Relaxed structures from a DFT study of the asymmetric 70° grain boundary (1 0 1)/(-5 -1 -2) in Os2Al3-type Ru2Al3

They can include metastable forms and reference structures, such as a clean host or a free molecule. Learned potentials proposed many of the starting structures, and made any amorphous part.

A form of the boundary (153 Al and 102 Ru atoms), relaxed in r2SCAN:
255
Lattice="8.6425 0 -0.0079 0.2739 13.0108 -0.0064 -4.2517 1.5017 31.2756" pbc="T T T"
Al 4.321 0 0
Al 2.611 2.597 -0.005
Al 0.973 5.199 0.003
Al 7.915 7.797 -0.006
Al 6.276 10.399 0.001
Al 0.372 1.158 0.577
Al 7.338 3.766 0.576
Al 5.67 6.367 0.583
Al 4.003 8.955 0.582
Al 2.33 11.559 0.583
Ru 4.991 2.266 1.177
Ru 3.32 4.871 1.188
Ru 1.647 7.458 1.19
Ru 8.626 10.062 1.188
Ru 6.949 12.664 1.179
Ru 2.516 0.69 1.83
Ru 0.831 3.288 1.818
Ru 7.807 5.904 1.834
Ru 6.139 8.491 1.838
Ru 4.47 11.086 1.824
Al 7.143 1.793 2.402
Al 5.457 4.409 2.401
Al 3.786 7.01 2.426
Al 2.128 9.583 2.425
Al 0.458 12.193 2.404
Al 4.863 0.332 2.986
Al 3.158 2.965 3.022
Al 1.511 5.548 3.035
Al -0.154 8.148 3.042
Al 6.817 10.742 3.031
Al 0.906 1.49 3.581
Al 7.869 4.121 3.561
Al 6.208 6.704 3.617
Al 4.541 9.297 3.596
Al 2.872 11.901 3.572
Ru 5.522 2.603 4.134
Ru 3.878 5.226 4.186
Ru 2.2 7.813 4.223
Ru 0.538 10.405 4.173
Ru 7.511 13 4.162
Ru 1.304 3.614 4.844
Ru 3.044 1.023 4.871
Ru -0.305 6.232 4.899
Ru 6.669 8.833 4.885
Ru 4.972 11.422 4.861
Al 7.672 2.183 5.379
Al 6.015 4.669 5.412
Al 2.726 9.987 5.447
Al 1.022 12.514 5.38
Al 4.353 7.383 5.451
Al 5.427 0.628 5.776
Al 3.642 3.356 5.907
Al 2.063 5.851 6.001
Al 0.378 8.553 6.033
Al 7.322 11.108 6.027
Al 1.341 1.717 6.589
Al -0.36 4.541 6.732
Al 6.706 6.968 6.679
Al 5.084 9.681 6.661
Al 3.404 12.372 6.809
Ru 5.933 2.711 7.103
Ru 4.507 5.569 7.145
Ru 1.063 10.795 7.106
Ru -0.844 0.366 7.185
Ru 2.794 8.175 7.268
Ru 1.736 3.818 7.765
Ru 0.392 6.762 7.917
Ru 3.555 1.762 7.956
Ru 7.158 9.107 7.95
Al 5.923 13.243 8.377
Al 2.898 10.244 8.508
Al -0.822 2.658 8.681
Al 2.738 5.856 8.688
Al 4.817 7.948 8.683
Al -0.503 11.417 8.76
Al 5.346 4.153 8.979
Ru 1.31 1.147 9.142
Al 6.957 6.637 9.443
Al 5.808 10.627 9.411
Ru 3.819 12.364 9.416
Al 0.426 4.986 9.564
Ru 2.977 3.498 9.944
Al 2.224 7.929 9.961
Ru 5.377 1.933 10.082
Al -0.146 9.135 10.051
Al -0.95 0.5 10.247
Ru 4.58 6.055 10.359
Al 1.585 11.817 10.625
Ru 7.078 4.351 10.754
Al 0.714 2.783 10.929
Ru 6.13 8.634 10.894
Al 3.854 10.188 10.935
Al 3.008 1.268 11.198
Ru 0.124 6.909 11.214
Al 5.571 12.706 11.26
Ru -0.814 11.213 11.417
Al 2.396 5.431 11.481
Al 4.702 3.824 11.825
Ru 1.69 9.475 11.834
Al 6.965 2.248 12.055
Al 4.036 7.833 12.058
Ru 0.616 0.677 12.217
Al 6.374 6.348 12.308
Ru 3.398 12.018 12.469
Al 0.028 4.783 12.609
Al 5.769 10.439 12.688
Ru 2.319 3.228 12.83
Al -0.657 8.862 12.874
Ru 4.82 1.503 13.061
Al 1.65 7.341 13.183
Al -1.258 12.918 13.272
Ru 4.004 5.749 13.402
Al 1.025 11.4 13.497
Ru 6.492 4.07 13.716
Al 3.323 9.84 13.753
Al 0.196 2.476 13.945
Ru 5.66 8.267 13.964
Al 2.459 0.943 14.146
Ru -0.489 6.592 14.256
Al 4.998 12.392 14.377
Al 1.873 4.999 14.526
Ru -1.296 10.791 14.574
Al 4.128 3.438 14.736
Ru 1.164 9.127 14.854
Al 6.409 1.905 14.975
Al 3.534 7.521 15.108
Ru 0.364 13.321 15.194
Al 5.814 5.999 15.352
Ru 2.851 11.645 15.436
Al -0.554 4.455 15.603
Al 5.19 10.043 15.669
Ru 1.785 2.853 15.836
Al -1.178 8.499 15.921
Ru 4.272 1.177 16.078
Al 1.102 6.977 16.164
Al -1.773 12.592 16.298
Ru 3.472 5.371 16.419
Al 0.508 11.06 16.537
Ru 5.932 3.707 16.699
Al 2.763 9.498 16.746
Al -0.362 2.106 16.895
Ru 5.125 7.906 17.016
Al 2.177 13.555 17.126
Ru -1.024 6.231 17.308
Al 4.44 12.022 17.328
Al 1.313 4.658 17.52
Ru -1.856 10.428 17.557
Al 3.611 3.097 17.775
Ru 0.632 8.748 17.87
Al 5.894 1.58 18
Al 2.986 7.157 18.089
Ru -0.184 12.995 18.212
Al 5.293 5.636 18.398
Ru 2.317 11.27 18.442
Al -1.133 4.058 18.585
Al 4.608 9.715 18.664
Ru 1.238 2.48 18.803
Al -1.738 8.15 18.964
Ru 4.02 13.821 19.056
Al 0.6 6.665 19.215
Al -2.329 12.249 19.217
Ru 2.946 5.023 19.438
Al -0.066 10.673 19.447
Al 2.24 9.067 19.791
Ru 5.451 3.284 19.856
Al -0.935 1.791 20.012
Ru 4.512 7.589 20.059
Al 1.628 13.23 20.075
Al 0.782 4.31 20.337
Al 3.922 11.715 20.343
Ru -1.494 5.864 20.378
Ru -2.442 10.146 20.519
Al 3.051 2.681 20.647
Ru 0.056 8.442 20.914
Al 5.586 13.998 21.025
Al 4.782 5.363 21.221
Ru -0.741 12.564 21.19
Al 2.412 6.568 21.311
Ru 1.659 11 21.328
Al 4.21 9.512 21.708
Al -2.321 7.86 21.83
Ru 0.817 2.133 21.857
Al -1.172 3.87 21.861
Ru 3.326 13.35 22.13
Al -0.71 10.345 22.293
Al 5.139 3.081 22.512
Al -0.181 6.55 22.589
Al 1.898 8.642 22.584
Al 5.458 11.84 22.592
Al 1.738 4.254 22.764
Al -1.287 1.255 22.895
Ru -2.521 5.391 23.322
Ru 1.081 12.736 23.317
Ru 4.244 7.735 23.355
Ru 2.9 10.68 23.507
Ru 1.842 6.322 24.005
Ru 0.129 8.928 24.127
Ru 5.48 14.132 24.087
Ru 3.573 3.702 24.166
Ru -1.297 11.787 24.169
Al 1.232 2.125 24.463
Al 4.996 9.957 24.54
Al -0.448 4.816 24.612
Al -2.07 7.53 24.593
Al 3.295 12.781 24.684
Al -2.686 3.39 25.245
Al 4.258 5.944 25.239
Al 2.573 8.646 25.271
Al 0.994 11.142 25.365
Al -0.791 13.87 25.497
Al 1.91 4.511 25.826
Al 0.283 7.115 25.821
Al 3.614 1.984 25.892
Al -1.379 9.829 25.86
Al -3.036 12.314 25.893
Ru -0.336 3.076 26.412
Ru -2.033 5.664 26.388
Ru 4.941 8.266 26.374
Ru 3.332 10.884 26.429
Ru 1.592 13.475 26.401
Ru 2.436 6.685 27.049
Ru -2.875 1.498 27.111
Ru 4.098 4.092 27.1
Ru 0.758 9.271 27.087
Ru -0.886 11.895 27.139
Al 1.764 2.597 27.701
Al 0.095 5.201 27.677
Al -1.572 7.794 27.655
Al -3.233 10.377 27.711
Al 3.73 13.007 27.691
Al -2.181 3.755 28.241
Al 4.79 6.35 28.23
Al 3.125 8.95 28.238
Al 1.478 11.533 28.25
Al -0.227 14.166 28.287
Al 2.508 4.915 28.847
Al 0.85 7.488 28.846
Al 4.178 2.305 28.868
Al -0.821 10.088 28.871
Al -2.507 12.705 28.871
Ru 0.166 3.412 29.448
Ru -1.503 6.006 29.434
Ru -3.171 8.594 29.439
Ru 2.12 13.807 29.443
Ru 3.805 11.21 29.454
Ru -2.313 1.834 30.093
Ru -3.99 4.436 30.085
Ru 2.989 7.04 30.083
Ru 1.316 9.626 30.085
Ru -0.355 12.231 30.096
Al 2.306 2.939 30.689
Al 0.633 5.543 30.69
Al -1.034 8.131 30.69
Al -2.702 10.731 30.696
Al 4.264 13.34 30.695
